Relaxed surfaces of Zr3Ru (P4/mmm)

Miller indices refer to the conventional cell with roughly a = 3.3 Å, c = 7.5 Å. A slab's termination, or an adsorbate's site, needn't be the most stable one. Unless it was free, the lattice is the bulk crystal's, which may come from another functional.

A (001) slab (2 Ru and 6 Zr atoms), relaxed in r2SCAN with the first 3 atoms held:
8
Lattice="3.2815 0 0 0 3.2815 0 0 0 27.8258" pbc="T T F"
Zr 0 0 12.849
Zr 1.641 1.641 14.977
Ru 0 0 16.587
Zr 1.641 1.641 7.513
Ru 0 0 8.966
Zr 1.641 1.641 10.696
Zr 1.641 1.641 18.22
Zr 0 0 20.244

A (110) slab (7 Ru and 21 Zr atoms), relaxed in r2SCAN:
28
Lattice="4.6407 0 0 0 7.4767 0 0 0 28.9222" pbc="T T F"
Zr 0 2.221 7.522
Zr 0 5.256 7.522
Zr 2.32 0 7.632
Ru 2.32 3.738 7.692
Zr 0 0 9.746
Zr 2.32 2.108 9.81
Ru 0 3.738 9.781
Zr 2.32 5.368 9.81
Zr 2.32 0 12.136
Zr 0 2.123 12.146
Zr 0 5.354 12.146
Ru 2.32 3.738 12.151
Zr 0 0 14.461
Zr 2.32 2.127 14.461
Ru 0 3.738 14.461
Zr 2.32 5.349 14.461
Zr 2.32 0 16.786
Zr 0 2.123 16.776
Ru 2.32 3.738 16.771
Zr 0 5.354 16.776
Zr 2.32 2.108 19.113
Ru 0 3.738 19.141
Zr 2.32 5.368 19.113
Zr 0 0 19.177
Ru 2.32 3.738 21.23
Zr 2.32 0 21.29
Zr 0 2.221 21.4
Zr 0 5.256 21.4

A (102) slab (6 Ru and 18 Zr atoms), relaxed in r2SCAN:
24
Lattice="3.2815 0 0 0 9.9486 0 0 0 27.6718" pbc="T T F"
Zr 1.641 2.664 7.393
Zr 0 5.744 7.751
Zr 1.641 8.444 7.833
Ru 0 0.724 8
Zr 0 3.51 9.935
Zr 1.641 0.847 10.087
Ru 0 8.448 10.137
Zr 1.641 6.202 10.277
Zr 1.641 8.534 12.448
Zr 0 1.294 12.645
Ru 0 6.256 12.625
Zr 1.641 3.996 12.705
Ru 0 4.106 15.046
Zr 1.641 6.366 14.967
Zr 0 9.069 15.026
Zr 1.641 1.829 15.224
Zr 1.641 4.161 17.395
Ru 0 1.914 17.534
Zr 1.641 9.516 17.584
Zr 0 6.853 17.736
Ru 0 9.639 19.671
Zr 1.641 1.919 19.839
Zr 0 4.619 19.92
Zr 1.641 7.699 20.279

A (103) slab (14 Ru and 42 Zr atoms), relaxed in r2SCAN:
56
Lattice="3.2815 0 0 0 24.7237 0 0 0 28.893" pbc="T T F"
Zr 0 0.143 7.731
Zr 1.641 2.702 8.258
Zr 1.641 15.151 8.322
Zr 1.641 19.234 8.508
Zr 1.641 6.855 8.66
Ru 0 17.216 8.733
Ru 0 4.848 8.877
Zr 0 9.683 9.525
Zr 0 22.242 9.544
Zr 1.641 12.306 10.113
Zr 1.641 0.063 10.274
Ru 0 14.604 10.412
Ru 0 2.279 10.569
Zr 1.641 16.989 10.857
Zr 1.641 4.555 10.955
Zr 0 19.608 11.2
Zr 0 7.166 11.344
Zr 1.641 9.763 12.138
Zr 1.641 22.17 12.188
Ru 0 12.004 12.367
Ru 0 24.397 12.584
Zr 1.641 14.258 12.689
Zr 1.641 1.931 12.855
Zr 0 16.894 13.435
Zr 0 4.536 13.568
Zr 1.641 19.496 14.019
Zr 1.641 7.146 14.129
Ru 0 9.396 14.447
Ru 0 21.758 14.447
Zr 1.641 11.647 14.764
Zr 1.641 24.021 14.874
Zr 0 14.256 15.325
Zr 0 1.899 15.458
Zr 1.641 16.862 16.038
Zr 1.641 4.534 16.204
Ru 0 19.119 16.309
Ru 0 6.789 16.526
Zr 1.641 21.347 16.705
Zr 1.641 9.03 16.755
Zr 0 11.627 17.549
Zr 0 23.908 17.693
Zr 1.641 14.237 17.938
Zr 1.641 1.804 18.036
Ru 0 16.514 18.324
Ru 0 4.188 18.481
Zr 1.641 18.73 18.619
Zr 1.641 6.486 18.78
Zr 0 21.274 19.349
Zr 0 9.11 19.368
Ru 0 13.945 20.016
Ru 0 1.577 20.16
Zr 1.641 11.938 20.233
Zr 1.641 24.282 20.385
Zr 1.641 3.641 20.571
Zr 1.641 16.091 20.635
Zr 0 18.649 21.162
